Relaxed structures: Im-3m Nb(100) on P42/nmc ZrO2(001)

5 cells of Nb(100) on 4 of ZrO2(001), with [012] along [100]; the film is strained by −2.4% and −2.4% in the plane and +3.0% along its normal. The learned potential PET-MAD placed the film on the substrate, for up to three pairs of terminations. DFT then relaxed up to 6 Å on each side of the interface, with the rest of the substrate held and the rest of the film rigid, and the same atoms of each slab alone.

The interface (Nb35O56Zr28), relaxed in r2SCAN+rVV10:
119
Lattice="7.1917 0 0 0 7.1917 0 0 0 43.2" pbc="T T F"
O 1.779 0.008 6.89
O 5.375 0.008 6.89
O 1.779 3.603 6.89
O 5.375 3.603 6.89
Zr 1.781 1.804 7.837
Zr 5.377 1.804 7.837
Zr 1.781 5.4 7.837
Zr 5.377 5.4 7.837
O 3.58 1.808 8.775
O 7.176 1.808 8.775
O 3.58 5.404 8.775
O 7.176 5.404 8.775
O 1.781 0.009 9.507
O 5.377 0.009 9.507
O 1.781 3.605 9.507
O 5.377 3.605 9.507
Zr 3.577 0.001 10.477
Zr 7.173 0.001 10.477
Zr 3.577 3.597 10.477
Zr 7.173 3.597 10.477
O 3.589 1.799 11.482
O 7.185 1.799 11.482
O 3.589 5.395 11.482
O 7.185 5.395 11.482
O 1.796 0 12.087
O 5.392 0 12.087
O 1.796 3.596 12.087
O 5.392 3.596 12.087
Zr 1.798 1.798 13.097
Zr 5.394 1.798 13.097
Zr 1.798 5.394 13.097
Zr 5.394 5.394 13.097
O 0 1.798 14.138
O 3.596 1.798 14.138
O 0 5.394 14.138
O 3.596 5.394 14.138
O 1.798 0 14.656
O 5.394 0 14.656
O 1.798 3.596 14.656
O 5.394 3.596 14.656
Zr 0 0 15.697
Zr 3.596 0 15.697
Zr 0 3.596 15.697
Zr 3.596 3.596 15.697
O 0 1.798 16.738
O 3.596 1.798 16.738
O 0 5.394 16.738
O 3.596 5.394 16.738
O 1.798 0 17.257
O 5.394 0 17.257
O 1.798 3.596 17.257
O 5.394 3.596 17.257
Zr 1.798 1.798 18.298
Zr 5.394 1.798 18.298
Zr 1.798 5.394 18.298
Zr 5.394 5.394 18.298
O 3.596 1.854 19.289
O 3.597 5.361 19.275
O 0.004 1.756 19.353
O 7.179 5.455 19.373
O 1.806 7.189 19.826
O 5.356 0.041 19.91
O 1.727 3.647 19.924
O 5.429 3.594 19.875
Zr 0.034 0.026 20.829
Zr 3.621 3.605 20.825
Zr 3.569 0.035 20.915
Zr 7.17 3.659 21.034
O 3.138 1.871 21.751
O 3.57 5.377 21.777
O 7.085 1.752 22.003
O 6.813 5.523 22.007
O 1.66 7.104 22.473
O 5.195 3.493 22.567
O 4.921 0.136 22.656
O 1.397 3.755 22.674
Zr 1.801 1.802 23.365
Zr 4.879 5.418 23.431
Zr 5.561 1.774 23.684
Zr 1.116 5.564 23.705
O 3.588 2.004 24.393
O 3.038 5.192 24.364
O 0.213 2.258 24.68
O 6.517 4.915 24.66
Nb 0.845 0.84 26.2
Nb 6.793 3.512 26.248
Nb 5.925 6.329 26.233
Nb 3.986 2.222 26.361
Nb 2.887 5.129 26.392
Nb 3.375 0.037 28.016
Nb 6.181 1.413 28.044
Nb 1.888 2.901 27.97
Nb 0.584 5.732 27.996
Nb 4.816 4.34 28.072
Nb 6.949 3.575 29.635
Nb 1.185 0.73 29.683
Nb 4.056 2.123 29.706
Nb 2.655 5.056 29.69
Nb 5.552 6.458 29.684
Nb 6.247 1.421 31.361
Nb 1.931 2.859 31.361
Nb 4.808 4.297 31.361
Nb 0.493 5.736 31.361
Nb 3.37 7.174 31.361
Nb 1.213 0.701 33.06
Nb 4.09 2.14 33.06
Nb 6.966 3.578 33.06
Nb 2.651 5.016 33.06
Nb 5.528 6.455 33.06
Nb 6.247 1.419 34.746
Nb 1.932 2.858 34.746
Nb 4.809 4.296 34.746
Nb 0.494 5.734 34.746
Nb 3.371 7.173 34.746
Nb 1.212 0.698 36.291
Nb 4.088 2.136 36.291
Nb 6.965 3.574 36.291
Nb 2.65 5.013 36.291
Nb 5.526 6.451 36.291

The strained slab of Im-3m Nb(100) alone (Nb35), relaxed in r2SCAN+rVV10:
35
Lattice="7.1917 0 0 0 7.1917 0 0 0 23.04" pbc="T T F"
Nb 1.185 0.731 6.579
Nb 4.062 2.169 6.579
Nb 6.938 3.607 6.579
Nb 2.623 5.046 6.579
Nb 5.5 6.484 6.579
Nb 3.342 0.012 8.13
Nb 6.218 1.45 8.13
Nb 1.903 2.889 8.13
Nb 4.78 4.327 8.13
Nb 0.465 5.765 8.13
Nb 1.184 0.732 9.771
Nb 4.061 2.17 9.771
Nb 6.937 3.608 9.771
Nb 2.622 5.047 9.771
Nb 5.499 6.485 9.771
Nb 3.342 0.013 11.518
Nb 6.219 1.452 11.518
Nb 1.904 2.89 11.518
Nb 4.781 4.329 11.518
Nb 0.466 5.767 11.518
Nb 1.186 0.733 13.217
Nb 4.062 2.171 13.217
Nb 6.939 3.609 13.217
Nb 2.624 5.048 13.217
Nb 5.501 6.486 13.217
Nb 3.344 0.012 14.903
Nb 6.22 1.451 14.903
Nb 1.905 2.889 14.903
Nb 4.782 4.327 14.903
Nb 0.467 5.766 14.903
Nb 1.184 0.729 16.447
Nb 4.061 2.167 16.447
Nb 6.938 3.605 16.447
Nb 2.623 5.044 16.447
Nb 5.499 6.482 16.447
